Relaxed surfaces of W3NiGa2C (Fd-3m)

Miller indices refer to the conventional cell with roughly a = 11.2 Å. A slab's termination, or an adsorbate's site, needn't be the most stable one. Unless it was free, the lattice is the bulk crystal's, which may come from another functional.

A (111) slab (8 C, 16 Ga, 8 Ni and 24 W atoms), relaxed in PBEsol with the first 21 atoms held:
56
Lattice="7.9331 0 0 -3.9666 6.8703 0 0 0 26.2569" pbc="T T F"
Ni 0 0 11.045
Ni 3.967 0 11.045
Ni -1.983 3.435 11.045
C 1.983 3.435 11.045
Ga 5.95 1.145 11.899
W 0.457 2.554 12.228
W 3.51 2.554 12.228
W 1.983 5.198 12.228
Ga 1.983 0.424 12.41
Ga -0.625 4.941 12.41
Ga 4.591 4.941 12.41
W 4.424 0.264 13.847
W 7.476 0.264 13.847
W 5.95 2.907 13.847
C 0 2.29 14.284
C 3.967 2.29 14.284
Ni -1.983 5.725 14.284
C 1.983 5.725 14.284
W 1.983 1.673 14.72
W 0.457 4.316 14.72
W 3.51 4.316 14.72
C 1.983 1.022 7.564
W 0.636 2.657 7.586
W 3.331 2.657 7.586
C -0.106 4.642 7.564
C 4.073 4.642 7.564
W 1.983 4.991 7.586
Ni 5.95 1.145 7.832
W -1.983 4 8.271
W -3.477 6.588 8.271
W -0.489 6.588 8.271
Ga -0.654 1.912 9.69
Ga 4.621 1.912 9.69
Ga 1.983 6.481 9.69
W 1.983 1.728 9.809
W 0.505 4.289 9.809
W 3.462 4.289 9.809
Ga -1.983 5.725 10.217
Ga -1.983 4.185 16.139
Ga -3.317 6.495 16.139
Ga -0.649 6.495 16.139
W -0.421 2.047 16.364
W 4.388 2.047 16.364
W 1.983 6.211 16.364
Ga 1.983 3.435 16.739
C 5.95 1.145 17.477
Ni 1.983 1.133 17.584
Ni -0.01 4.586 17.584
Ni 3.977 4.586 17.584
W 4.407 0.254 18.457
W 7.492 0.254 18.457
W 5.95 2.926 18.457
Ga -1.983 5.725 18.584
Ga 0.61 2.642 19.06
Ga 3.356 2.642 19.06
Ga 1.983 5.02 19.06

A (111) slab (8 C, 16 Ga, 8 Ni and 24 W atoms), relaxed in PBEsol with the first 21 atoms held:
56
Lattice="7.9331 0 0 -3.9666 6.8703 0 0 0 26.8406" pbc="T T F"
W -1.983 3.963 11.045
W -3.51 6.606 11.045
W -0.457 6.606 11.045
Ga -0.625 1.929 12.483
Ga 4.591 1.929 12.483
Ga 1.983 6.447 12.483
W 1.983 1.673 12.665
W 0.457 4.316 12.665
W 3.51 4.316 12.665
Ga -1.983 5.725 12.993
Ni 0 0 13.847
Ni 3.967 0 13.847
Ni -1.983 3.435 13.847
C 1.983 3.435 13.847
Ga 5.95 1.145 14.701
W 0.457 2.554 15.03
W 3.51 2.554 15.03
W 1.983 5.198 15.03
Ga 1.983 0.424 15.212
Ga -0.625 4.941 15.212
Ga 4.591 4.941 15.212
C -1.983 5.725 7.614
Ni 0.067 2.329 7.686
Ni 3.9 2.329 7.686
Ni 1.983 5.648 7.686
Ga 1.983 3.435 7.964
W 1.983 0.586 8.593
W -0.484 4.86 8.593
W 4.451 4.86 8.593
Ga 4.629 0.382 8.687
Ga 7.271 0.382 8.687
Ga 5.95 2.671 8.687
W 0.488 2.572 10.171
W 3.478 2.572 10.171
W 1.983 5.161 10.171
C 1.983 1.134 10.599
C -0.01 4.586 10.599
C 3.977 4.586 10.599
Ni 5.95 1.145 10.66
W 4.375 0.236 16.645
W 7.525 0.236 16.645
W 5.95 2.964 16.645
C 0.021 2.302 17.046
C 3.945 2.302 17.046
Ni -1.983 5.725 17.045
C 1.983 5.701 17.046
W 1.983 1.631 17.581
W 0.421 4.337 17.581
W 3.545 4.337 17.581
W -0.628 1.928 18.913
W 4.594 1.928 18.913
W 1.983 6.45 18.913
Ga -1.983 4.217 19.123
Ga -3.29 6.479 19.123
Ga -0.677 6.479 19.123
Ga 1.983 3.435 19.514

A (100) slab (8 C, 16 Ga, 8 Ni and 24 W atoms), relaxed in PBEsol:
56
Lattice="7.9331 0 0 0 7.9331 0 0 0 25.9591" pbc="T T F"
W 0.167 2.392 7.763
W 3.8 5.541 7.763
Ga 5.76 1.288 8
Ga 6.14 6.645 8
W 5.95 3.967 8.426
C 3.871 3.801 8.691
C 0.096 4.132 8.691
Ga 2.258 1.36 8.813
Ga 1.709 6.573 8.813
Ni 7.816 0.152 8.885
Ni 4.084 7.781 8.885
W 1.983 3.967 9.504
W 4.461 2.395 10.133
W 7.438 5.538 10.133
W 7.438 2.443 10.168
W 4.462 5.49 10.168
W 5.95 0 10.895
Ga 0.686 0.003 11.11
Ga 3.28 7.93 11.11
Ni 1.972 2.052 11.461
Ni 1.995 5.881 11.461
C 5.926 2 11.595
C 5.974 5.933 11.595
Ga 3.364 3.948 12.033
Ga 0.603 3.985 12.033
W 5.95 3.967 12.39
W 4.426 1.506 12.98
W 7.456 1.524 12.979
W 4.444 6.41 12.979
W 7.473 6.427 12.98
W 1.983 0 13.569
Ga 1.965 2.586 13.926
Ga 2.002 5.347 13.926
C 0.017 0.024 14.364
C 3.95 7.909 14.364
Ni 0.069 3.978 14.498
Ni 3.898 3.955 14.498
Ga 5.947 2.67 14.849
Ga 5.953 5.263 14.849
W 5.95 0 15.064
W 0.412 1.489 15.826
W 3.507 1.488 15.791
W 0.46 6.445 15.791
W 3.555 6.445 15.826
W 1.983 3.967 16.455
Ni 5.797 1.866 17.075
Ga 7.31 3.692 17.146
Ga 4.59 4.241 17.146
Ni 6.102 6.067 17.075
C 1.818 2.079 17.268
C 2.148 5.854 17.268
W 1.983 0 17.533
Ga 7.238 0.19 17.959
Ga 4.662 7.743 17.959
W 3.558 2.15 18.197
W 0.409 5.783 18.197

A (110) slab (12 C, 24 Ga, 12 Ni and 36 W atoms), relaxed in PBEsol with the first 28 atoms held:
84
Lattice="7.9331 0 0 0 11.2191 0 0 0 25.2812" pbc="T T F"
Ga 1.983 5.168 11.337
Ga 5.95 6.051 11.337
W 4.424 1.402 11.504
W 7.476 1.402 11.504
W 0.457 9.817 11.504
W 3.51 9.817 11.504
Ni 1.983 2.805 11.961
C 5.95 2.805 11.961
C 1.983 8.414 11.961
Ni 5.95 8.414 11.961
W 4.424 4.207 12.418
W 7.476 4.207 12.418
W 0.457 7.012 12.418
W 3.51 7.012 12.418
Ga 1.983 0.442 12.586
Ga 5.95 10.777 12.586
Ni 0 0 13.945
Ni 3.967 0 13.945
W 5.95 2.049 13.945
Ga 0.625 2.363 13.945
Ga 3.342 2.363 13.945
W 1.983 4.853 13.945
C 0 5.61 13.945
C 3.967 5.61 13.945
W 5.95 6.366 13.945
Ga 4.591 8.856 13.945
Ga 7.308 8.856 13.945
W 1.983 9.17 13.945
Ga 1.983 4.936 7.222
Ga 5.95 6.283 7.222
Ga 1.983 0.527 7.348
Ga 5.95 10.692 7.348
C 5.95 2.788 7.808
W 4.485 4.24 7.843
W 7.415 4.24 7.843
W 0.518 6.979 7.843
W 3.448 6.979 7.843
C 1.983 8.431 7.808
Ni 1.983 2.735 8.025
Ni 5.95 8.484 8.025
W 4.511 1.405 8.512
W 7.389 1.405 8.512
W 0.544 9.814 8.512
W 3.423 9.814 8.512
C 0 0 9.993
C 3.967 0 9.993
W 1.983 0.744 10
Ga 0.679 3.273 9.978
Ga 3.288 3.273 9.978
W 5.95 3.579 9.959
Ni 0 5.61 9.996
Ni 3.967 5.61 9.996
W 1.983 7.64 9.959
Ga 4.646 7.946 9.978
Ga 7.254 7.946 9.978
W 5.95 10.475 10
Ga 1.983 0.425 15.227
Ga 5.95 10.794 15.227
W 4.454 4.243 15.471
W 7.446 4.243 15.471
W 0.487 6.976 15.471
W 3.479 6.976 15.471
C 5.95 2.781 15.908
C 1.983 8.438 15.908
Ni 1.983 2.687 15.981
Ni 5.95 8.532 15.981
W 4.493 1.373 16.497
W 7.407 1.373 16.497
W 0.526 9.846 16.497
W 3.44 9.846 16.497
Ga 1.983 4.991 16.641
Ga 5.95 6.228 16.641
W 5.95 3.782 17.664
W 1.983 7.437 17.664
W 1.983 0.601 17.77
Ni 0 5.61 17.757
Ni 3.967 5.61 17.757
W 5.95 10.618 17.77
C 0 0 18.082
C 3.967 0 18.082
Ga 0.603 3.186 18.143
Ga 3.364 3.186 18.143
Ga 4.569 8.033 18.143
Ga 7.33 8.033 18.143

A (211) slab (20 C, 40 Ga, 20 Ni and 60 W atoms), relaxed in PBEsol with the first 52 atoms held:
140
Lattice="7.9331 0 0 0 19.4321 0 0 0 26.1905" pbc="T T F"
W 0.457 1.183 11.069
W 3.51 1.183 11.069
W 0.457 15.757 11.069
W 3.51 15.757 11.069
Ga 0.625 7.842 11.166
Ga 3.342 7.842 11.166
Ga 5.95 14.319 11.229
W 5.95 2.802 11.423
W 5.95 7.66 11.423
C 1.983 0 11.95
Ni 5.95 0 11.95
Ga 1.983 5.623 11.95
Ni 1.983 9.716 11.95
C 5.95 9.716 11.95
Ga 1.983 13.809 11.95
W 5.95 11.772 12.478
W 5.95 16.63 12.478
Ga 5.95 5.113 12.672
Ga 0.625 11.59 12.735
Ga 3.342 11.59 12.735
W 0.457 3.675 12.831
W 3.51 3.675 12.831
W 0.457 18.249 12.831
W 3.51 18.249 12.831
Ni 0 6.477 13.095
Ni 3.967 6.477 13.095
C 0 16.193 13.095
C 3.967 16.193 13.095
W 4.424 9.279 13.359
W 7.476 9.279 13.359
W 4.424 14.138 13.359
W 7.476 14.138 13.359
Ga 4.591 1.364 13.456
Ga 7.308 1.364 13.456
Ga 1.983 7.842 13.519
W 1.983 1.183 13.713
W 1.983 15.757 13.713
C 1.983 3.239 14.24
Ni 5.95 3.239 14.24
Ga 5.95 7.331 14.24
Ni 1.983 12.955 14.24
C 5.95 12.955 14.24
Ga 5.95 18.578 14.24
W 1.983 5.295 14.768
W 1.983 10.153 14.768
Ga 4.591 5.113 15.025
Ga 7.308 5.113 15.025
Ga 1.983 18.068 14.962
W 4.424 11.772 15.121
W 7.476 11.772 15.121
W 4.424 16.63 15.121
W 7.476 16.63 15.121
Ga 1.983 18.519 7.386
C 5.95 2.991 7.779
Ni 1.983 3.56 7.82
Ga 0.612 5.496 7.889
Ga 3.354 5.496 7.889
Ga 5.95 18.057 7.991
W 5.95 5.077 8.246
W 5.95 9.925 8.236
C 0.099 9.646 8.271
C 3.867 9.646 8.271
W 0.546 11.664 8.481
W 3.421 11.664 8.481
W 0.434 16.747 8.517
W 3.532 16.747 8.517
Ga 4.49 14.273 8.576
Ga 7.409 14.273 8.576
Ni 0.04 19.377 8.647
Ni 3.926 19.377 8.647
Ga 1.983 1.352 8.671
W 4.237 3.002 8.754
W 7.663 3.002 8.754
W 4.534 7.741 8.854
W 7.366 7.741 8.854
W 1.983 9.345 9.123
W 1.983 14.025 9.239
Ga 5.95 12.273 9.298
Ga 5.95 0.978 9.417
Ni 1.983 6.642 9.58
Ni 5.95 16.066 9.558
C 5.95 6.43 9.739
C 1.983 16.119 9.653
W 1.983 18.203 10.245
W 1.983 3.639 10.31
W 4.353 5.269 10.528
W 7.547 5.269 10.528
W 4.481 10.184 10.499
W 7.419 10.184 10.499
Ga 1.983 11.586 10.538
Ga 4.654 18.069 10.493
Ga 7.246 18.069 10.493
C 3.998 3.215 10.808
C 7.902 3.215 10.808
Ni 4.013 12.925 10.772
Ni 7.887 12.925 10.772
C 3.984 9.71 15.349
C 7.915 9.71 15.349
Ni 4.022 19.401 15.47
Ni 7.878 19.401 15.47
W 0.365 7.645 15.626
W 3.602 7.645 15.626
W 0.498 2.84 15.659
W 3.469 2.84 15.659
Ga 0.678 14.306 15.712
Ga 3.289 14.306 15.712
Ga 5.95 1.376 15.757
W 5.95 14.177 15.923
W 5.95 9.243 16.058
Ga 1.983 0.776 16.411
C 1.983 6.549 16.454
C 5.95 16.241 16.516
Ni 1.983 16.292 16.594
Ni 5.95 6.274 16.669
Ga 1.983 12.106 16.697
W 5.95 3.649 17.043
W 5.95 18.273 17.16
W 0.568 5.236 17.326
W 3.399 5.236 17.326
W 0.581 9.992 17.254
W 3.385 9.992 17.254
Ga 5.95 11.403 17.562
Ni 4.053 12.967 17.555
Ni 7.846 12.967 17.555
W 4.404 15.658 17.684
W 7.495 15.658 17.684
Ga 0.608 18.095 17.785
Ga 3.359 18.095 17.785
W 4.422 1.256 17.859
W 7.477 1.256 17.859
W 1.983 2.985 17.941
C 4.055 3.325 17.88
C 7.845 3.325 17.88
W 1.983 7.872 17.959
Ga 4.648 7.751 18.165
Ga 7.252 7.751 18.165
Ga 1.983 14.352 18.228
C 5.95 0.244 18.648
Ni 1.983 0.516 18.648
Ga 5.95 13.818 18.759

A (331) slab (16 C, 32 Ga, 16 Ni and 48 W atoms), relaxed in PBEsol with the first 46 atoms held:
112
Lattice="7.9331 0 0 3.9666 17.2898 0 0 0 25.2749" pbc="T T F"
W 4.424 1.925 10.884
W 7.476 1.925 10.884
W 1.983 8.364 10.934
Ga 4.591 8.67 10.862
Ga 7.308 8.67 10.862
W 4.424 13.545 11.281
W 7.476 13.545 11.281
Ni 3.967 6.37 11.404
Ni 7.933 6.37 11.404
C 5.95 15.015 11.404
Ni 9.916 15.015 11.404
W 4.424 16.485 11.527
W 7.476 16.485 11.527
Ga 3.342 4.07 11.946
Ga 8.558 4.07 11.946
W 5.95 4.376 11.874
W 3.51 10.815 11.925
W 8.39 10.815 11.925
W 1.983 1.646 12.518
Ga 5.95 7.112 12.625
Ga 9.916 12.858 12.554
C 3.967 0.91 12.691
C 7.933 0.91 12.691
Ni 5.95 9.555 12.691
C 9.916 9.555 12.691
Ga 1.983 6.252 12.828
Ga 5.95 11.998 12.757
W 5.95 0.174 12.865
Ga 8.558 15.04 13.436
Ga 11.275 15.04 13.436
W 3.51 8.295 13.458
W 8.39 8.295 13.458
W 5.95 14.734 13.508
W 4.424 2.625 13.855
W 7.476 2.625 13.855
Ni 1.983 4.095 13.978
C 5.95 4.095 13.978
Ni 3.967 12.74 13.978
Ni 7.933 12.74 13.978
W 4.424 5.565 14.101
W 7.476 5.565 14.101
W 9.916 10.746 14.448
Ga 4.591 10.44 14.52
Ga 7.308 10.44 14.52
W 4.424 17.185 14.498
W 7.476 17.185 14.498
C 3.914 5.569 7.437
C 7.986 5.569 7.437
Ga 9.916 11.527 7.355
W 5.95 6.027 7.63
Ga 5.95 10.629 7.648
W 1.983 4.949 7.883
Ni 9.916 13.717 7.865
Ga 0.633 2.354 8.034
Ga 3.334 2.354 8.034
W 4.588 12.798 8.502
W 7.312 12.798 8.502
W 5.95 1.887 8.619
C 1.983 8.599 8.649
Ni 5.95 8.426 8.652
W 3.48 7.165 8.792
W 8.419 7.165 8.792
Ni 4.003 0.167 8.946
Ni 7.897 0.167 8.946
W 3.442 10.064 9.011
W 8.457 10.064 9.011
Ga 8.525 15.107 9.133
Ga 11.308 15.107 9.133
W 4.507 4.443 9.242
W 7.393 4.443 9.242
W 5.95 15.005 9.372
Ga 1.983 0.759 9.934
W 9.916 12.548 9.946
Ni 1.983 3.243 10.052
C 5.95 3.207 10.148
Ga 5.95 6.493 10.101
C 3.974 11.809 10.145
C 7.925 11.809 10.145
Ga 9.916 17.064 10.222
Ga 1.983 5.628 10.296
W 5.95 10.991 10.283
Ga 1.983 2.054 15.14
W 5.95 8.019 15.092
C 3.962 7.272 15.234
C 7.938 7.272 15.234
Ni 9.916 16.022 15.161
C 5.95 15.905 15.268
W 1.983 6.518 15.408
Ga 5.95 1.112 15.476
W 4.481 14.548 15.842
W 7.419 14.548 15.842
W 5.95 3.888 16.082
Ga 3.293 4.153 16.165
Ga 8.606 4.153 16.165
W 3.386 8.992 16.334
W 8.513 8.992 16.334
Ni 3.927 1.78 16.396
Ni 7.972 1.78 16.396
W 3.444 11.932 16.372
W 8.455 11.932 16.372
Ni 5.95 10.397 16.513
Ga 9.916 14.066 16.594
W 5.95 17.263 16.723
C 9.916 10.507 16.761
Ga 5.95 12.692 16.902
W 4.496 6.404 17.033
W 7.403 6.404 17.033
Ga 8.533 16.703 17.195
Ga 11.3 16.703 17.195
C 5.95 5.127 17.607
Ga 5.95 8.465 17.77
Ga 1.983 7.104 17.94

A (311) slab (16 C, 32 Ga, 16 Ni and 48 W atoms), relaxed in PBEsol with the first 53 atoms held:
112
Lattice="7.9331 0 0 -3.9666 13.1556 0 0 0 29.2496" pbc="T T F"
Ni 1.983 0.598 11.732
C 5.95 0.598 11.732
Ni 0 7.176 11.732
Ni 3.967 7.176 11.732
Ga -1.983 8.593 11.911
W -0.457 4.371 11.96
W 4.424 4.371 11.96
Ga 1.983 8.216 12.71
W -1.983 11.086 12.739
W 0.457 12.742 12.805
W 3.51 12.742 12.805
Ga 0.625 2.204 12.977
Ga 3.342 2.204 12.977
W 5.95 2.07 13.261
Ni 1.983 4.186 13.423
C 5.95 4.186 13.423
C 0 10.764 13.423
C 3.967 10.764 13.423
W 5.95 6.302 13.585
Ga 0.625 6.168 13.869
Ga 3.342 6.168 13.869
W -0.457 8.785 14.041
W 4.424 8.785 14.041
Ga 1.983 0.156 14.135
W 1.983 10.441 14.107
W -0.457 4.001 14.886
W 4.424 4.001 14.886
Ga 1.983 12.934 14.935
Ni 0 1.196 15.114
Ni 3.967 1.196 15.114
C -1.983 7.774 15.114
Ni 1.983 7.774 15.114
Ga 1.983 2.613 15.294
W -0.457 11.546 15.342
W 4.424 11.546 15.342
Ga 5.95 2.236 16.093
W 1.983 5.106 16.122
W -0.457 6.762 16.188
W 4.424 6.762 16.188
Ga 0.625 9.379 16.36
Ga 3.342 9.379 16.36
W -1.983 9.245 16.644
C 0 4.784 16.806
C 3.967 4.784 16.806
C -1.983 11.362 16.806
Ni 1.983 11.362 16.806
W 1.983 0.322 16.967
Ga 4.591 0.188 17.252
Ga 7.308 0.188 17.252
W 0.457 2.805 17.423
W 3.51 2.805 17.423
W 5.95 4.461 17.49
Ga 1.983 7.331 17.518
Ga 2.007 12.062 7.428
Ga -2.001 11.605 8.042
Ga 5.873 1.474 8.136
W 0.309 2.827 8.323
W 2.93 3.36 8.34
Ni 5.95 6.025 8.54
Ni 0.086 12.984 8.478
Ni 3.905 13.126 8.481
W 0.463 10.402 8.827
W 3.516 10.448 8.807
Ga 2.053 0.994 9.014
Ga -0.487 7.907 9.062
Ga 4.557 8.021 9.062
W 0.727 5.451 9.378
W 3.507 5.602 9.529
W 5.952 3.758 9.571
W 2.023 7.944 9.922
Ni -1.957 9.95 9.919
C 0.025 3.613 10.113
C 3.959 3.57 10.064
C 1.997 10.061 10.103
W 2.015 12.195 10.308
W 4.46 1.552 10.546
Ga -3.259 12.115 10.514
Ga -0.687 12.12 10.527
W 7.45 1.543 10.605
W 1.986 3.178 10.761
Ga 5.98 6.202 10.807
W 0.414 9.949 11.498
W 3.56 9.939 11.507
Ga 1.965 5.733 11.613
Ga -1.984 7.031 18.324
W -0.533 11.19 18.301
W 4.498 11.19 18.3
C 1.984 1.819 18.471
Ni -0.009 8.429 18.543
Ni 3.974 8.427 18.544
Ni 5.95 1.634 18.622
Ga 1.983 9.782 18.559
W 0.431 5.472 18.749
W 3.534 5.47 18.748
W 0.544 0.742 19.521
W 3.424 0.743 19.522
W 1.984 12.243 19.5
W 1.984 3.54 19.73
Ga -0.67 3.231 19.946
Ga 4.637 3.234 19.945
Ni 5.952 5.31 19.939
Ga -1.984 9.31 19.9
W 1.983 7.461 20.244
C 1.982 5.465 20.327
C 0.099 12.093 20.401
C 3.869 12.091 20.399
W -1.982 11.837 20.468
W 0.54 10.053 20.629
W 3.427 10.053 20.629
Ga -0.62 7.16 20.741
Ga 4.585 7.158 20.741
C 1.983 9.075 21.578

A (111) slab (16 C, 32 Ga, 16 Ni and 48 W atoms), relaxed in PBEsol with the first 36 atoms held:
112
Lattice="7.9331 0 0 0 13.7406 0 0 0 27.6947" pbc="T T F"
Ga 0.625 1.929 12.483
Ga 3.342 1.929 12.483
Ga 5.95 6.447 12.483
Ga 4.591 8.8 12.483
Ga 7.308 8.8 12.483
Ga 1.983 13.317 12.483
W 5.95 1.673 12.665
W 4.424 4.316 12.665
W 7.476 4.316 12.665
W 1.983 8.543 12.665
W 0.457 11.187 12.665
W 3.51 11.187 12.665
Ga 1.983 5.725 12.993
Ga 5.95 12.596 12.993
Ni 0 0 13.847
Ni 3.967 0 13.847
Ni 1.983 3.435 13.847
C 5.95 3.435 13.847
Ni 0 6.87 13.847
Ni 3.967 6.87 13.847
C 1.983 10.305 13.847
Ni 5.95 10.305 13.847
Ga 1.983 1.145 14.701
Ga 5.95 8.015 14.701
W 4.424 2.554 15.03
W 7.476 2.554 15.03
W 5.95 5.198 15.03
W 0.457 9.424 15.03
W 3.51 9.424 15.03
W 1.983 12.068 15.03
Ga 5.95 0.424 15.212
Ga 0.625 4.941 15.212
Ga 3.342 4.941 15.212
Ga 1.983 7.294 15.212
Ga 4.591 11.811 15.212
Ga 7.308 11.811 15.212
C 1.983 5.669 7.545
Ga 1.983 11.377 7.684
Ni 5.95 5.473 7.823
Ni 0.633 9.415 7.84
Ni 3.334 9.415 7.84
Ga 5.95 3.157 8.061
Ga 5.95 9.622 8.269
Ga 0.663 0.397 8.55
Ga 3.303 0.397 8.55
Ga 4.629 7.365 8.524
Ga 7.271 7.365 8.524
W 0.492 4.863 8.618
W 3.475 4.863 8.618
W 1.983 7.316 8.63
Ga 1.983 2.619 8.654
W 4.578 11.823 8.728
W 7.322 11.823 8.728
W 5.95 0.415 8.784
W 4.406 2.539 10.147
W 7.494 2.539 10.147
W 5.95 5.146 10.192
W 0.52 9.462 10.181
W 3.446 9.462 10.181
W 1.983 12.085 10.237
Ni 1.983 1.115 10.642
C 0.004 4.553 10.61
C 3.963 4.553 10.61
C 1.983 7.994 10.616
Ni 5.95 8.056 10.588
C 3.974 11.465 10.624
C 7.926 11.465 10.624
C 5.95 1.14 10.655
W 1.983 3.928 11.035
W 0.429 6.594 10.962
W 3.538 6.594 10.962
W 5.95 10.761 11.001
W 4.36 13.506 11.061
W 7.539 13.506 11.061
W 1.983 2.956 16.63
W 5.95 9.819 16.628
W 0.402 0.224 16.653
W 3.565 0.224 16.653
W 4.404 7.143 16.692
W 7.496 7.143 16.692
C 3.994 2.281 17.038
C 7.905 2.281 17.038
Ni 1.983 5.745 17.038
C 5.95 5.702 17.058
C 4.003 9.172 17.11
C 7.896 9.172 17.11
C 1.983 12.617 17.089
Ni 5.95 12.61 17.062
W 4.395 4.317 17.533
W 7.505 4.317 17.533
W 1.983 8.573 17.489
W 0.488 11.159 17.534
W 3.478 11.159 17.534
W 5.95 1.663 17.658
W 0.656 1.955 18.896
W 3.31 1.955 18.896
W 5.95 6.358 19
Ga 5.95 11.031 19.046
W 1.983 13.323 18.99
Ga 1.983 4.182 19.116
Ga 0.608 6.262 19.109
Ga 3.359 6.262 19.109
W 4.33 8.764 19.132
W 7.57 8.764 19.132
Ga 4.687 13.524 19.184
Ga 7.212 13.524 19.184
Ga 5.95 3.581 19.554
Ga 1.983 10.201 19.834
Ni 1.983 7.944 19.919
Ni 0.13 11.483 19.872
Ni 3.836 11.483 19.872
C 5.95 8.112 20.051
